Relaxed structures: amorphous Co83B12Cr5

A learned potential made each cell by melting and quenching, and DFT then relaxed it at 0 K.

A cell of the glass, with its volume free (B12Co82Cr5), relaxed in r2SCAN:
99
Lattice="10.0891 0 0 0 10.0891 0 0 0 10.0891" pbc="T T T"
Co 7.091 5.314 0.114
Co 2.171 0.558 0.294
Co 0.357 2.249 0.419
Co 4.816 4.815 0.47
Co 0.307 8.905 0.481
Co 6.317 0.775 0.68
B 0.431 5.593 0.78
Co 2.924 3.139 0.91
Co 2.961 8.16 0.928
Co 8.663 0.565 1.033
Co 7.895 3.026 1.221
Co 2.525 5.665 1.271
Co 5.459 8.809 1.396
B 0.55 0.496 1.539
Co 3.949 0.56 1.631
B 8.755 8.219 1.552
Cr 5.307 2.65 1.711
Co 7.063 7.045 1.79
Co 0.634 3.975 1.989
Co 8.741 5.451 1.978
Co 4.678 6.659 2.036
Co 0.554 7.14 2.059
Co 6.538 4.596 2.403
Co 1.839 1.69 2.457
Co 1.861 9.305 2.617
Co 7.359 9.386 2.55
Co 9.625 1.801 2.823
Co 4.136 4.494 2.759
B 2.58 7.261 2.783
B 2.383 3.612 2.928
Co 7.292 1.724 3.039
B 8.934 3.677 2.957
Co 9.723 9.387 2.977
Co 4.04 8.677 3.252
Co 5.343 0.596 3.543
Co 1.892 5.475 3.524
B 3.11 0.417 3.668
Co 3.688 2.283 3.742
B 7.368 5.922 3.69
Co 8.631 7.52 3.771
Co 6.136 7.7 3.947
Co 9.507 5.278 4.153
Co 5.448 5.542 4.331
Co 1.038 7.548 4.354
B 6.821 9.611 4.417
Co 1 0.697 4.499
Cr 0.923 3.226 4.485
Cr 5.812 3.114 4.636
Co 8.592 0.521 4.705
Co 8.347 2.929 4.738
Co 3.456 6.931 4.789
Co 3.394 4.173 5.083
Co 2.597 9.186 5.204
B 4.535 1.348 5.366
Co 5.023 9.118 5.447
Co 9.962 8.999 5.679
Co 6.455 0.947 5.805
Co 7.381 5.208 5.787
Co 1.385 5.571 5.774
Co 2.607 1.83 5.949
Co 7.593 8.444 5.91
B 5.313 4.624 6.128
Co 9.318 6.737 6.069
Co 9.504 4.201 6.301
Co 5.646 6.876 6.328
Co 9.971 1.685 6.385
Co 3.644 5.671 6.857
Co 1.599 7.513 6.941
Co 1.423 0.014 7.008
Co 7.593 2.592 7.002
Co 1.837 3.751 7.038
Co 4.917 2.729 7.05
Co 3.805 8.146 7.177
Co 8.374 0.131 7.33
Co 3.954 0.42 7.265
Co 6.087 8.712 7.751
Co 0.006 5.689 8.045
Co 7.694 6.873 7.951
Co 7.956 4.519 8.109
Co 5.718 5.262 8.129
B 2.074 5.663 8.059
Co 9.738 8.276 8.108
Cr 6.205 0.9 8.305
Co 10 3.017 8.254
Co 2.118 1.913 8.5
Co 3.7 3.977 8.662
Co 2.197 8.985 8.829
Co 0.065 0.496 8.908
Co 8.226 1.888 9.238
Cr 3.68 6.628 9.184
Co 6.19 3.197 9.314
Co 4.424 9.405 9.449
Co 4.268 1.74 9.528
Co 7.874 9.094 9.542
Co 1.521 4.347 9.565
Co 1.288 6.941 9.591
Co 5.981 7.348 9.669
Co 9.244 4.355 9.99
Co 8.976 6.894 10.08

A cell of the glass, with its volume free (B12Co84Cr5), relaxed in r2SCAN:
101
Lattice="10.1579 0 0 0 10.1579 0 0 0 10.1579" pbc="T T T"
Co 3.468 2.897 0.136
Co 6.04 9.048 0.17
B 5.058 7.043 0.633
Co 9.753 4.162 0.741
Cr 2.694 6.862 0.655
Co 1.015 1.887 0.97
Co 9.512 7.931 1.044
Co 5.573 3.274 1.168
Cr 7.122 7.07 1.222
B 7.702 9.186 1.33
Co 9.308 0.216 1.441
Co 4.579 0.92 1.394
Co 3.788 8.847 1.359
Co 1.34 9.12 1.412
Co 6.875 1.109 1.566
B 5.539 5.467 1.563
Co 3.474 4.704 1.758
Co 7.508 4.607 1.875
Cr 1.025 6.078 1.981
Co 8.935 2.485 2.139
Co 1.352 3.631 2.423
Co 5.933 8.793 2.487
Co 4.5 6.82 2.579
Co 2.685 0.574 2.719
B 2.569 7.608 2.681
Co 3.859 2.661 2.838
B 9.558 4.359 2.811
Co 9.012 6.354 2.758
B 8.001 8.152 2.876
Co 0.373 0.997 3.22
B 1.805 9.052 3.379
Co 7.832 0.022 3.493
Co 7.054 2.415 3.54
Cr 5.453 4.498 3.511
Co 9.877 8.838 3.472
Co 5.31 0.526 3.557
Co 6.728 6.609 3.588
Co 2.8 5.567 3.737
Co 3.806 8.633 4.106
Cr 7.977 4.669 4.222
Co 1.95 2.525 4.295
Co 0.499 5.169 4.412
B 3.504 1.274 4.468
Co 9.713 2.932 4.542
Co 1.421 7.398 4.514
Co 6.316 8.605 4.817
Co 5.231 2.329 4.933
Co 1.882 0.025 5.05
Co 4.788 6.423 5.008
Co 8.97 6.994 5.007
Co 3.545 3.93 5.197
Co 9.299 0.601 5.273
Co 4.466 10.15 5.741
Co 6.938 0.573 5.754
B 0.899 1.743 5.813
Co 7.512 2.875 5.851
Co 0.021 8.725 5.965
Co 2.858 5.908 6.125
Co 6.911 6.294 6.057
Co 5.636 4.227 6.218
Co 1.258 3.805 6.326
Co 9.075 4.7 6.254
Co 2.901 1.865 6.451
Co 2.486 8.363 6.618
Co 0.669 6.312 6.65
Co 4.921 8.047 6.697
Co 7.812 8.526 6.658
Co 9.583 2.354 7.045
Co 5.246 1.807 7.134
Co 1.161 0.36 7.404
Co 4.976 5.853 7.634
Co 8.884 0.168 7.671
Co 3.335 4.02 7.715
Co 8.803 6.649 7.672
Co 7.385 4.633 7.883
Co 3.704 10.156 7.926
Co 7.378 2.028 8.005
Co 6.192 9.726 7.953
B 1.503 4.865 8.05
Co 0.302 8.314 8.145
Co 2.654 6.486 8.307
B 3.58 2.005 8.425
Co 9.805 4.283 8.48
Co 6.662 7.213 8.517
Co 1.515 2.54 8.563
Co 5.418 3.509 8.695
Co 4.423 7.837 9.025
Co 2.25 8.731 9.244
Co 8.381 8.492 9.328
Co 0.565 6.454 9.45
Co 5.402 1.326 9.492
Co 9.51 2.083 9.498
Co 0.307 10.116 9.626
Co 7.763 0.523 9.726
Co 4.114 5.236 9.747
B 4.284 9.726 9.749
Co 6.338 5.283 9.898
Co 8.546 5.841 9.903
Co 7.59 3.226 10.033
Co 2.655 0.712 10.078
Co 1.784 4.492 10.061

A cell of the glass, with its volume free (B12Co82Cr5), relaxed in r2SCAN:
99
Lattice="10.1017 0 0 0 10.1017 0 0 0 10.1017" pbc="T T T"
Co 0.778 4.692 0.041
Co 3.037 7.563 0.043
Co 1.503 1.007 0.06
B 8.931 4.191 0.443
Co 5.014 2.01 0.578
Co 3.544 9.932 0.628
Co 9.786 2.506 0.829
Co 7.39 5.297 0.805
Co 7.547 8.435 0.807
Co 9.601 6.693 0.852
Co 8.039 0.693 1.117
Co 5.225 8.476 1.145
B 5.998 3.707 1.243
Co 4.433 6.191 1.221
Cr 1.382 8.44 1.313
B 6.364 6.846 1.543
Co 2.032 5.852 1.632
Co 3.851 4.001 1.79
Co 1.561 3.242 1.973
Co 7.751 3.173 2.046
Co 0.502 0.568 2.065
Co 3.222 1.639 2.174
Co 9.734 4.725 2.214
Co 9.31 8.78 2.401
B 2.431 9.93 2.395
Co 5.192 0.223 2.59
B 9.107 1.755 2.603
Co 3.388 8.102 2.675
Co 5.993 5.103 2.759
Co 7.975 6.857 2.775
Co 5.442 2.653 2.902
B 7.961 4.829 3.086
Co 0.548 6.837 3.113
Co 7.139 9.129 3.241
Co 5.524 7.359 3.405
Co 3.532 5.708 3.548
Co 7.321 1.398 3.61
Co 1.318 8.96 3.817
Co 1.33 4.446 3.927
Co 1.253 1.722 3.988
Co 9.343 3.082 4.12
Co 9.319 0.324 4.237
Co 3.277 3.003 4.157
B 4.908 4.187 4.168
Co 3.228 0.211 4.256
Co 9.114 5.613 4.502
Co 7.064 3.931 4.623
Co 5.225 1.289 4.786
Co 9.451 8.15 4.892
Co 5.162 9.071 4.896
Co 3.259 7.602 5.047
Co 5.518 5.751 5.292
Co 1.242 6.253 5.346
Co 7.232 7.528 5.282
Co 7.39 9.835 5.652
Co 1.208 0.146 5.754
Co 3.177 4.953 5.794
B 7.602 5.498 5.787
Co 7.116 2.015 5.898
Co 1.455 3.165 5.975
Co 4.982 3.343 6.014
Co 3.316 1.63 6.218
Cr 9.476 1.717 6.395
Cr 9.321 4.138 6.417
Co 1.174 8.135 6.584
Co 5.1 7.65 6.728
Co 3.256 9.372 6.689
Co 9.339 6.628 6.802
Co 5.363 0.324 7.029
Cr 7.03 3.969 7.274
Co 7.03 6.426 7.411
Cr 9.278 9.294 7.42
Co 1.223 5.218 7.533
Co 4.802 5.26 7.569
Co 2.938 6.949 7.557
Co 1.524 1.176 7.755
Co 3.085 3.46 7.756
Co 6.784 8.764 7.915
Co 7.424 1.12 8.002
B 8.663 2.859 8.108
Co 5.28 2.434 8.222
Co 0.572 3.138 8.47
Co 3.624 0.896 8.676
Co 8.915 5.035 8.731
Co 4.475 8.722 8.718
Co 1.868 9.126 8.763
B 6.863 5.162 8.984
B 4.327 6.58 9.014
Co 0.764 7.05 8.966
Co 8.465 7.452 8.985
Co 9.435 1.177 9.092
B 8.002 9.705 9.275
Co 2.836 5.272 9.417
Co 6.097 6.895 9.579
Co 7.362 3.083 9.693
Co 5.106 4.4 9.718
Co 5.975 0.162 9.769
Co 2.849 2.921 10.014
Co 9.772 9.186 10.075

A cell of the glass, with its volume free (B12Co84Cr5), relaxed in r2SCAN:
101
Lattice="10.1508 0 0 0 10.1508 0 0 0 10.1508" pbc="T T T"
Co 8.867 0.982 0.008
Co 8.439 5.06 0.029
B 9.627 2.929 0.089
Co 1.506 2.109 0.247
Co 4.787 9.424 0.235
Co 1.584 8.354 0.265
B 2.153 4.222 0.506
Co 6.508 1.036 0.83
Co 4.13 5.176 1.003
Co 7.825 7.23 0.968
Co 7.932 2.982 1.139
B 8.178 9.584 1.132
Co 2.602 0.124 1.239
Co 3.717 7.681 1.247
Co 0.194 4.361 1.323
Co 1.762 6.167 1.409
Co 3.886 2.771 1.503
Co 6.662 4.902 1.708
Co 0.152 9.864 1.692
Co 6.324 8.954 1.937
Co 9.981 7.383 2.018
Co 10.114 2.177 2.071
Co 4.628 0.659 2.185
Co 2.264 4.104 2.487
Co 8.168 1.056 2.604
Co 6.039 2.564 2.566
Co 8.812 5.473 2.648
Cr 5.496 6.766 2.577
Co 1.931 8.196 2.682
B 7.54 7.045 2.978
Co 8.458 8.912 3.001
Co 2.333 1.844 3.094
B 1.656 10.121 3.065
Co 3.27 6.172 3.267
Co 8.158 3.414 3.437
Co 4.863 4.36 3.376
Co 4.212 8.834 3.365
Co 0.884 5.899 3.753
Co 6.339 0.372 3.886
Co 0.143 0.974 4
Co 0.451 3.428 4.05
Co 6.866 5.453 4.282
Co 4.317 1.646 4.391
Co 0.369 8.793 4.379
Co 6.602 8.123 4.469
Co 8.88 7.17 4.562
Co 3.004 3.982 4.667
Co 6.26 2.966 4.939
Co 2.536 7.737 4.901
Co 2.47 10.139 4.921
Co 9.219 4.958 5.122
Co 4.7 6.86 5.087
Co 8.413 1.91 5.181
B 2.457 5.792 5.197
Co 8.338 9.761 5.191
Co 4.898 9.349 5.525
Co 1.888 2.16 5.571
B 4.424 3.077 5.822
Co 0.653 6.81 6.044
Co 6.316 0.882 6.24
Co 5.244 4.98 6.204
B 1.281 8.843 6.242
Co 0.213 0.496 6.268
Co 1.178 4.496 6.283
Co 7.444 6.61 6.331
Co 7.554 4.17 6.436
Co 9.704 2.909 6.809
Cr 3.947 1.235 6.914
Co 3.285 8.695 6.915
B 2.032 0.152 7.021
B 7.474 2.295 7.02
Co 2.973 6.339 7.042
Co 9.381 8.433 7.006
Co 7.063 8.906 6.992
Co 3.212 3.896 7.131
Co 5.432 7.255 7.413
Co 5.584 3.08 7.636
Co 9.229 5.442 7.574
Co 8.54 0.671 7.691
Cr 1.798 2.038 7.943
B 1.031 5.955 7.895
Co 5.131 9.595 8.091
Co 1.335 7.942 8.154
Cr 6.785 5.195 8.449
Co 4.527 5.376 8.635
Co 7.94 7.254 8.629
Co 0.524 0.077 8.731
Co 6.494 1.241 8.729
B 9.998 2.046 8.737
Co 8.17 3.133 8.738
Cr 0.726 4.086 8.919
Co 2.816 9.992 8.947
Co 3.704 7.754 9.023
Co 3.386 3.493 9.33
Co 2.385 5.912 9.415
Co 7.084 9.217 9.588
Co 4.304 1.477 9.668
Co 0.005 6.49 9.761
Co 9.414 8.675 9.802
Co 5.734 7.059 10.032
Co 5.815 3.435 10.134
